Relaxed crystal structures

RbReF6 (R-3m), relaxed in r2SCAN:
{"group": "R-3m", "cell": {"a": 7.731, "c": 7.671}, "sites": [["Rb", "3a", 0, 0, 0], ["Re", "3b", 0, 0, 0.5], ["F", "18h", 0.1135, 0.8865, 0.6468]]}

Rb2ReF6 (P-3m1), relaxed in r2SCAN:
{"group": "P-3m1", "cell": {"a": 6.024, "c": 4.723}, "sites": [["Re", "1a", 0, 0, 0], ["Rb", "2d", "1/3", "2/3", 0.7065], ["F", "6i", 0.1586, 0.8414, 0.2238]]}

ReF4 (Cmce), relaxed in r2SCAN:
{"group": "Cmce", "cell": {"a": 5.72, "b": 9.476, "c": 4.788}, "sites": [["Re", "4a", 0, 0, 0], ["F", "8e", 0.25, 0.0769, 0.25], ["F", "8f", 0, 0.1584, 0.7567]]}

ReF5 (I4/m), relaxed in r2SCAN:
{"group": "I4/m", "cell": {"a": 6.492, "c": 3.979}, "sites": [["Re", "2a", 0, 0, 0], ["F", "2b", 0, 0, 0.5], ["F", "8h", 0.2702, 0.0911, 0]]}

ReF4 (I4/m), relaxed in r2SCAN:
{"group": "I4/m", "cell": {"a": 11.665, "c": 3.984}, "sites": [["Re", "8h", 0.0603, 0.24, 0], ["F", "8h", 0.1439, 0.0855, 0], ["F", "8h", 0.2004, 0.3187, 0], ["F", "8h", 0.9739, 0.3735, 0], ["F", "8h", 0.0585, 0.2312, 0.5]]}

ReF4 (P2/c), relaxed in r2SCAN:
{"group": "P2/c", "cell": {"a": 5.053, "b": 5.601, "c": 5.631, "beta": 112.39}, "sites": [["Re", "2e", 0, 0.1462, 0.25], ["F", "4g", 0.2211, 0.1129, 1.0218], ["F", "4g", 0.7649, 0.3623, 0.012]]}

ReF4 (C2/m), relaxed in r2SCAN:
{"group": "C2/m", "cell": {"a": 14.152, "b": 3.986, "c": 5.823, "beta": 101.37}, "sites": [["Re", "4i", 0.1037, 0, 0.2992], ["F", "2a", 0, 0, 0], ["F", "2c", 0, 0, 0.5], ["F", "4i", 0.5959, 0, 0.2961], ["F", "4i", 0.1919, 0, 0.1026], ["F", "4i", 0.1923, 0, 0.5821]]}

RbReF5 (P4/mmm), relaxed in r2SCAN:
{"group": "P4/mmm", "cell": {"a": 5.765, "c": 3.977}, "sites": [["Re", "1a", 0, 0, 0], ["Rb", "1d", 0.5, 0.5, 0.5], ["F", "1b", 0, 0, 0.5], ["F", "4j", 0.238, 0.238, 0]]}
